Relaxed structures: BaSn0.5Ti0.5O3/KTaO3 on GdScO3(001)

Each layer is strained to the substrate's lattice, and an alloy is one ordered cell. In a superlattice, the layers' middles were held while the interfaces relaxed.

Bulk BaSn0.5Ti0.5O3, strained in its (001) plane, started from a⁻a⁻c⁻ tilts (BaSn0.5Ti0.5O3), relaxed in r2SCAN:
{"group": "I4/mmm", "cell": {"a": 5.601, "c": 8.277}, "sites": [["Ba", "4d", 0, 0.5, 0.25], ["O", "4e", 0, 0, 0.2551], ["O", "8h", 0.2439, 0.2439, 0.5], ["Sn", "2a", 0, 0, 0], ["Ti", "2b", 0, 0, 0.5]]}

A superlattice of the two layers (11 Ba, 13 K, 72 O, 6 Sn, 13 Ta and 5 Ti atoms), relaxed in r2SCAN:
120
Lattice="5.601 0 0 0 5.601 0 -0.0001 0 48.7671" pbc="T T T"
Sn -0.001 0 0.001
O 1.434 1.414 0.075
O 4.185 1.434 0.076
O 1.414 4.165 0.075
O 4.165 4.186 0.075
O -0.001 0 2.143
Ba 2.8 0 2.118
O 2.8 2.8 2.059
Ba 5.6 2.8 2.118
Ti 0 0 4.147
O 1.363 1.371 4.16
O 4.229 1.363 4.16
Sn 2.8 2.8 4.166
O 1.371 4.238 4.16
O 4.237 4.229 4.16
O 0 0 6.177
Ba 2.8 0 6.223
Ba 0 2.8 6.223
O 2.8 2.8 6.264
Sn 0 0 8.277
O 1.434 1.434 8.277
O 4.166 1.434 8.277
Ti 2.8 2.8 8.277
O 1.434 4.167 8.277
O 4.166 4.167 8.277
Ba 2.8 0 10.346
Ba 0 2.801 10.346
O 2.8 2.801 10.304
O 0 0 10.389
Ti 0 0 12.416
O 1.366 1.366 12.416
O 4.235 1.366 12.416
Sn 2.8 2.8 12.416
O 1.366 4.235 12.416
O 4.235 4.235 12.416
O 0 0 14.443
Ba 2.8 0 14.485
Ba 0 2.8 14.485
O 2.8 2.8 14.527
Sn 0 0 16.54
O 1.417 1.449 16.55
O 4.151 1.416 16.551
Ti 2.8 2.801 16.558
O 1.45 4.185 16.551
O 4.184 4.152 16.55
Ba 2.8 0 18.635
Ba 0 2.801 18.609
O 2.8 2.801 18.568
O 0 0 18.658
Ti 0 0 20.63
O 1.358 1.367 20.669
O 4.256 1.381 20.666
Sn 2.8 2.801 20.686
O 1.345 4.22 20.666
O 4.242 4.234 20.669
Ba 0 2.801 22.649
K 2.801 0 22.659
O 0 0 22.789
O 2.801 2.801 22.794
Ta 0 0 24.729
O 1.391 1.412 24.762
O 4.21 1.412 24.763
Ta 2.801 2.801 24.785
O 1.391 4.19 24.763
O 4.211 4.189 24.762
O 0 0 26.773
K 2.801 0 26.771
K 0 2.801 26.785
O 2.801 2.801 26.764
Ta 0 0 28.752
O 1.401 1.403 28.766
O 4.198 1.401 28.766
Ta 2.801 2.801 28.78
O 1.404 4.201 28.766
O 4.2 4.198 28.766
O 0 0 30.766
K 2.801 0 30.767
K 0 2.8 30.767
O 2.801 2.801 30.765
Ta 0 0 32.764
O 1.4 1.401 32.763
O 4.2 1.4 32.765
Ta 2.8 2.8 32.764
O 1.401 4.201 32.763
O 4.201 4.2 32.765
O 0.001 0 34.764
K 2.801 0 34.764
K 0 2.8 34.764
O 2.8 2.801 34.764
Ta 0 0 36.765
O 1.4 1.401 36.766
O 4.2 1.4 36.764
Ta 2.8 2.8 36.765
O 1.401 4.201 36.766
O 4.201 4.2 36.764
K 2.8 0 38.765
O 5.6 0 38.765
K 0 2.801 38.765
O 2.801 2.8 38.765
Ta 2.8 2.8 40.746
Ta -0.001 0 40.773
O 1.403 1.4 40.759
O 4.2 1.403 40.76
O 1.4 4.198 40.759
O 4.198 4.2 40.76
O 0 0 42.753
K 2.8 0 42.755
K 0 2.8 42.755
O 2.8 2.8 42.756
O 1.405 1.403 44.75
O 4.197 1.405 44.75
Ta 2.8 2.8 44.719
O 1.403 4.195 44.75
O 4.195 4.197 44.75
Ta 0 0 44.78
O 0 0 46.716
K 2.8 0 46.756
K 0 2.8 46.756
O 2.8 2.8 46.769
Ta 2.8 2.8 48.713
